Relaxed structures: Cu9In4 with Pt on 4 of 36 Cu sites and Zn on 2 of 16 In sites

The cell and atoms relaxed within their starting symmetry. The learned potential PET-MAD chose the sites of any additives.

The crystal (Cu32In14Pt4Zn2), relaxed in r2SCAN:
{"group": "P2", "cell": {"a": 9.048, "b": 9.079, "c": 9.174, "beta": 90.33}, "sites": [["Cu", "1a", 0, 0.3612, 0], ["Cu", "1a", 0, 0.6409, 0], ["Cu", "1d", 0.5, 0.1503, 0.5], ["Cu", "1d", 0.5, 0.8471, 0.5], ["Cu", "2e", 0.0029, 0.9817, 0.3644], ["Cu", "2e", 0.0276, 0.6899, 0.6469], ["Cu", "2e", 0.0291, 0.3345, 0.328], ["Cu", "2e", 0.1513, 0.5036, 0.4998], ["Cu", "2e", 0.3108, 0.9647, 0.6492], ["Cu", "2e", 0.3177, 0.0202, 0.3465], ["Cu", "2e", 0.3257, 0.6737, 0.6603], ["Cu", "2e", 0.3303, 0.3307, 0.3312], ["Cu", "2e", 0.3404, 0.3319, 0.0235], ["Cu", "2e", 0.3419, 0.6653, 0.9795], ["Cu", "2e", 0.3604, 0.0039, 0.0034], ["Cu", "2e", 0.4017, 0.4032, 0.5959], ["Cu", "2e", 0.4018, 0.5998, 0.4026], ["Cu", "2e", 0.4991, 0.4995, 0.8406], ["In", "2e", 0.1391, 0.1389, 0.1404], ["In", "2e", 0.1421, 0.8587, 0.8627], ["In", "2e", 0.1826, 0.1939, 0.5355], ["In", "2e", 0.1881, 0.5371, 0.1943], ["In", "2e", 0.189, 0.4726, 0.808], ["In", "2e", 0.4663, 0.1808, 0.7996], ["In", "2e", 0.4709, 0.8164, 0.1974], ["Pt", "2e", 0.1652, 0.1657, 0.8367], ["Pt", "2e", 0.1663, 0.8348, 0.1652], ["Zn", "2e", 0.2003, 0.7989, 0.4548]]}
